Relaxed structures: Pm-3m BaNbO3(100) on Cmcm YGe3(010)

1 cell of BaNbO3(100) on 1 of YGe3(010), with [001] along [001]; the film is strained by −2.2% and −4.9% in the plane and +2.5% along its normal. The learned potential PET-MAD placed the film on the substrate, for up to three pairs of terminations. DFT then relaxed up to 6 Å on each side of the interface, with the rest of the substrate held and the rest of the film rigid, and the same atoms of each slab alone.

The interface (3 Ba, 12 Ge, 3 Nb, 9 O and 4 Y atoms), relaxed in r2SCAN+rVV10:
31
Lattice="3.8862 0 0 0 3.9983 0 0 0 44.8" pbc="T T F"
Ge 2.916 0 6.948
Ge 0.968 1.999 6.918
Ge 0.975 2.006 9.404
Ge 2.905 3.996 9.451
Y 2.915 1.999 11.713
Ge 0.972 0 12.677
Ge 2.915 0 14.274
Y 0.972 1.999 15.237
Ge 0.972 0 17.479
Ge 2.915 1.999 17.525
Ge 0.972 0 19.948
Ge 2.915 1.999 19.994
Y 2.914 0.001 22.213
Ge 0.971 2 23.165
Ge 2.914 2.001 24.755
Y 0.971 0.001 25.798
O 2.913 0.003 27.446
O 0.97 2.003 27.441
Nb 2.913 2.002 27.413
Ba 0.969 0.004 29.595
O 2.913 2.003 29.585
Nb 2.912 2.003 31.648
O 2.912 0.004 31.651
O 0.969 2.002 31.676
Ba 0.968 0.002 33.73
O 2.913 2.004 33.751
O 2.914 0.003 35.867
O 0.97 2.003 35.853
Nb 2.914 2.002 35.851
Ba 0.974 0.003 37.915
O 2.912 2 37.921

The strained slab of Pm-3m BaNbO3(100) alone (3 Ba, 3 Nb and 9 O atoms), relaxed in r2SCAN+rVV10:
15
Lattice="3.8862 0 0 0 3.9983 0 0 0 24" pbc="T T F"
O 2.91 0.006 6.829
O 0.967 2.005 6.759
Nb 2.91 2.006 6.91
Ba 0.967 0.006 8.879
O 2.91 2.005 8.872
O 2.91 0.007 10.973
O 0.967 2.006 10.968
Nb 2.91 2.006 10.972
Ba 0.966 0.005 13.054
O 2.911 2.007 13.074
O 2.911 0.006 15.191
O 0.968 2.006 15.176
Nb 2.911 2.005 15.175
Ba 0.972 0.006 17.239
O 2.909 2.003 17.245

The interface (3 Ba, 12 Ge, 3 Nb, 9 O and 4 Y atoms), relaxed in r2SCAN+rVV10:
31
Lattice="3.8862 0 0 0 3.9983 0 0 0 46.08" pbc="T T F"
Ge 2.942 0.005 6.898
Ge 0.972 1.987 6.878
Y 2.914 1.996 9.345
Ge 0.971 3.995 10.219
Ge 2.915 0 11.829
Y 0.972 1.999 12.793
Ge 0.972 0 15.035
Ge 2.915 1.999 15.081
Ge 0.972 0 17.504
Ge 2.915 1.999 17.549
Y 2.915 0 19.792
Ge 0.972 1.999 20.755
Ge 2.913 2.001 22.339
Y 0.971 0.001 23.316
Ge 2.923 0.15 25.617
Ge 1.008 1.969 25.656
Nb 2.107 1.104 28.001
O 0.277 0.94 28.634
O 2.229 2.962 28.576
Ba 0.257 2.988 30.438
O 2.206 0.989 30.981
Nb 2.204 0.992 32.843
O 2.205 2.991 32.977
O 0.262 0.992 33.1
O 2.205 0.994 35.072
Ba 0.26 2.99 35.051
O 0.262 0.993 37.173
Nb 2.206 0.992 37.172
O 2.206 2.991 37.188
O 2.204 0.99 39.242
Ba 0.266 2.991 39.236

The interface (3 Ba, 12 Ge, 3 Nb, 9 O and 4 Y atoms), relaxed in r2SCAN+rVV10:
31
Lattice="3.8862 0 0 0 3.9983 0 0 0 46.08" pbc="T T F"
Ge 0.972 1.987 6.745
Ge 2.942 0.005 6.765
Y 2.914 1.996 9.212
Ge 0.971 3.995 10.086
Ge 2.915 0 11.697
Y 0.972 1.999 12.66
Ge 0.972 0 14.903
Ge 2.915 1.999 14.948
Ge 0.972 0 17.371
Ge 2.915 1.999 17.417
Y 2.915 0 19.659
Ge 0.972 1.999 20.622
Ge 2.915 2 22.208
Y 0.971 0.001 23.181
Ge 0.969 2.001 25.428
Ge 2.912 0.002 25.726
Ba 0.966 0.005 28.5
O 2.908 2.004 29.076
Nb 2.908 2.004 30.946
O 2.907 0.005 31.057
O 0.964 2.004 31.133
Ba 0.964 0.005 33.093
O 2.907 2.004 33.145
O 2.907 0.005 35.231
O 0.964 2.006 35.237
Nb 2.907 2.004 35.223
Ba 0.96 0.004 37.341
O 2.906 2.004 37.338
Nb 2.904 2.006 39.32
O 2.905 0.005 39.373
O 0.961 2.005 39.452

The strained slab of Pm-3m BaNbO3(100) alone (3 Ba, 3 Nb and 9 O atoms), relaxed in r2SCAN+rVV10:
15
Lattice="3.8862 0 0 0 3.9983 0 0 0 24" pbc="T T F"
Ba 0.958 0.01 6.778
O 2.9 2.008 6.833
O 2.9 0.009 8.823
O 0.957 2.008 8.842
Nb 2.9 2.008 8.835
O 2.9 2.008 10.905
Ba 0.957 0.009 10.953
O 2.901 0.009 13.022
O 0.958 2.01 13.028
Nb 2.9 2.008 13.014
Ba 0.953 0.008 15.132
O 2.899 2.007 15.129
Nb 2.897 2.01 17.111
O 2.898 0.009 17.164
O 0.955 2.008 17.243
